Relaxed surfaces of Hf5Ba3O13 (I-4m2)

Miller indices refer to the conventional cell with roughly a = 4.1 Å, c = 35.3 Å. A slab's termination, or an adsorbate's site, needn't be the most stable one. Unless it was free, the lattice is the bulk crystal's, which may come from another functional.

A (101) slab (9 Ba, 15 Hf and 39 O atoms), relaxed in r2SCAN with the first 23 atoms held:
63
Lattice="4.1316 0 0 -2.0658 17.7169 0 0 0 27.7424" pbc="T T F"
O 2.066 16.603 11.636
O 2.066 2.02 12.003
Ba 0 3.844 12.218
O 2.066 5.967 12.467
Ba 0 8.015 12.707
O 2.066 10.137 12.956
Ba 0 12.187 13.197
O 2.066 14.621 13.483
Hf 2.066 16.753 13.733
O 0 17.145 13.779
O 0 1.169 13.984
Hf 2.066 1.518 14.024
O 2.066 3.6 14.269
O 0 5.653 14.51
Hf 2.066 5.689 14.514
O 2.066 7.775 14.759
O 0 9.823 15
Hf 2.066 9.86 15.004
O 2.066 11.949 15.249
O 0 13.77 15.463
Hf 2.066 14.031 15.494
O 2.066 16.121 15.739
O 2.066 1.538 16.107
O 2.066 2.692 8.016
Ba 0 4.228 8.06
O 2.066 6.518 8.334
Ba 0 8.368 8.659
O 2.066 10.722 8.83
Ba 0 12.541 9.169
O 2.066 15.163 9.408
O 0 17.548 9.505
Hf 2.066 17.126 9.783
O 0 1.579 9.867
Hf 2.066 1.988 9.854
O 2.066 4.084 10.224
Hf 2.066 6.132 10.332
O 0 6.188 10.376
O 2.066 8.268 10.604
O 0 10.337 10.849
Hf 2.066 10.309 10.827
O 2.066 12.431 11.096
O 0 14.214 11.321
Hf 2.066 14.458 11.356
Ba 0 3.463 16.422
O 2.066 5.424 16.623
Ba 0 7.57 16.932
O 2.066 9.56 17.081
Ba 0 11.769 17.402
O 2.066 14.055 17.581
Hf 2.066 16.306 17.913
O 0 16.776 17.918
Hf 2.066 1.153 17.983
O 0 0.754 18.164
O 2.066 3.112 18.437
O 0 5.175 18.62
Hf 2.066 5.276 18.59
O 2.066 7.286 18.828
Hf 2.066 9.441 19.038
O 2.066 11.477 19.117
O 0 9.356 19.164
Hf 2.066 13.59 19.555
O 2.066 15.575 19.701
O 0 13.376 19.764

A (100) slab (15 Ba, 25 Hf and 65 O atoms), relaxed in r2SCAN:
105
Lattice="4.1316 0 0 0 35.1921 0 0 0 24.0632" pbc="T T F"
O 2.066 0.408 7.664
O 0 14.868 7.701
O 0 2.158 7.813
O 2.066 4.506 7.784
Ba 2.066 21.985 7.838
O 0 6.559 7.914
O 2.066 8.69 7.927
O 0 10.772 7.85
Hf 2.066 15.106 7.949
O 0 24.508 7.876
Ba 2.066 26.217 7.949
O 0 28.794 7.882
O 0 33.202 7.929
Hf 2.066 2.569 8.039
Hf 2.066 6.719 7.952
Hf 2.066 10.914 7.983
Ba 2.066 30.479 7.992
O 2.066 12.888 8.115
O 2.066 17.052 8.096
O 0 20.609 8.058
Hf 0 35.153 8.063
Ba 0 4.679 9.912
O 2.066 6.587 9.928
Ba 0 8.838 9.861
O 2.066 10.735 9.944
Ba 0 13.074 9.868
Hf 0 24.276 9.91
O 2.066 24.418 9.949
O 0 26.488 9.895
Hf 0 28.484 9.905
O 2.066 28.615 9.929
O 2.066 2.688 9.952
O 2.066 15.193 9.954
Hf 2.066 17.601 9.97
O 0 17.997 10.038
O 2.066 19.724 9.978
Hf 0 20.091 9.977
O 0 30.697 9.962
O 2.066 32.529 9.951
Hf 0 32.683 9.953
O 0 34.963 9.977
O 0 22.278 10.054
Hf 0 0.032 12.032
O 2.066 0.425 12.032
O 0 2.207 12.032
Hf 2.066 2.528 12.032
O 2.066 4.544 12.032
O 0 6.546 12.032
Hf 2.066 6.715 12.032
O 2.066 8.691 12.032
O 0 10.716 12.032
Hf 2.066 10.881 12.032
O 2.066 12.867 12.032
O 0 14.732 12.032
Hf 2.066 15.024 12.032
O 2.066 17.048 12.032
O 0 20.445 12.032
Ba 2.066 22.226 12.032
O 0 24.513 12.032
Ba 2.066 26.343 12.032
O 0 28.645 12.032
Ba 2.066 30.511 12.032
O 0 33.168 12.032
O 0 17.997 14.026
O 0 22.278 14.009
O 2.066 2.688 14.112
O 2.066 6.587 14.135
O 2.066 10.735 14.119
O 2.066 15.193 14.109
Hf 2.066 17.601 14.093
O 2.066 19.724 14.085
Hf 0 20.091 14.087
O 2.066 24.418 14.114
O 2.066 28.615 14.134
O 0 30.697 14.101
O 2.066 32.529 14.112
Hf 0 32.683 14.11
O 0 34.963 14.087
Ba 0 4.679 14.152
Ba 0 8.838 14.202
Ba 0 13.074 14.195
Hf 0 24.276 14.153
O 0 26.488 14.168
Hf 0 28.484 14.159
O 2.066 12.888 15.948
Hf 2.066 2.569 16.024
O 2.066 17.052 15.967
O 0 20.609 16.005
Hf 0 35.153 16.001
O 0 6.559 16.149
Hf 2.066 6.719 16.111
O 2.066 8.69 16.136
Hf 2.066 10.914 16.08
Hf 2.066 15.106 16.114
Ba 2.066 26.217 16.114
Ba 2.066 30.479 16.072
O 0 33.202 16.134
O 0 10.772 16.213
Ba 2.066 21.985 16.225
O 0 24.508 16.187
O 0 28.794 16.181
O 0 2.158 16.25
O 2.066 4.506 16.28
O 2.066 0.408 16.399
O 0 14.868 16.362

A (001) slab (3 Ba, 5 Hf and 13 O atoms), relaxed in r2SCAN with the first 9 atoms held:
21
Lattice="4.1316 0 0 0 4.1316 0 0 0 31.3324" pbc="T T F"
Hf 0 0 12.498
O 0 2.066 12.892
O 0 0 14.645
Hf 0 2.066 14.997
O 2.066 2.066 15.259
Ba 2.066 0 17.096
O 0 2.066 17.093
O 0 0 19.16
Hf 0 2.066 19.196
O 2.066 0 7.939
Ba 0 2.066 8.049
O 2.066 2.066 9.769
Hf 2.066 0 9.98
O 0 0 10.325
O 2.066 0 12.114
O 2.066 2.066 19.248
O 0 2.066 21.315
Ba 2.066 0 21.394
O 0 0 23.339
Hf 0 2.066 23.29
O 2.066 2.066 23.359

A (103) slab (9 Ba, 15 Hf and 39 O atoms), relaxed in r2SCAN with the first 23 atoms held:
63
Lattice="4.1316 0 0 -2.0658 18.6555 0 0 0 27.5479" pbc="T T F"
O 0 17.829 11.797
O 2.066 5.553 11.854
O 2.066 12.513 12.115
Ba 0 0.906 12.407
O 0 7.499 12.539
Hf 2.066 7.534 12.552
Hf 2.066 14.538 12.828
O 0 14.909 12.959
O 2.066 2.921 13.117
O 2.066 9.518 13.25
O 2.066 16.563 13.541
Hf 0 16.894 13.658
Ba 0 4.867 13.802
O 0 11.247 13.859
Hf 2.066 11.495 13.947
O 2.066 0.216 14.355
O 2.066 6.882 14.512
O 2.066 13.48 14.646
O 0 2.166 15.041
Hf 2.066 2.2 15.053
Ba 0 8.828 15.198
O 0 16.456 15.694
O 2.066 4.181 15.751
O 2.066 0.756 8.045
O 2.066 14.11 8.319
Ba 0 2.203 8.396
O 0 8.699 8.358
Hf 2.066 9.051 8.756
O 0 16.323 8.973
Hf 2.066 15.871 9.144
O 2.066 4.391 9.225
O 2.066 10.787 9.469
O 2.066 17.992 9.645
Hf 0 18.34 9.702
Ba 0 6.007 9.909
Hf 2.066 12.901 9.88
O 0 12.622 10.024
O 2.066 8.135 10.428
O 2.066 1.602 10.533
O 2.066 14.859 10.806
Hf 2.066 3.549 11.096
O 0 3.587 11.14
Ba 0 10.409 11.377
O 2.066 11.007 15.986
Ba 2.066 18.29 16.362
Hf 2.066 6.065 16.482
O 0 6.254 16.463
Hf 2.066 13.229 16.766
O 0 13.581 16.873
O 2.066 1.366 16.997
O 2.066 8.242 17.166
Hf 0 15.64 17.42
O 2.066 15.188 17.484
Hf 2.066 10.252 17.823
O 0 9.876 18.227
Ba 0 3.46 18.361
O 2.066 12.122 18.389
O 0 17.313 18.401
O 2.066 5.746 18.468
O 0 0.675 18.845
Hf 2.066 0.765 18.895
Ba 0 7.312 18.871
O 2.066 2.569 19.595
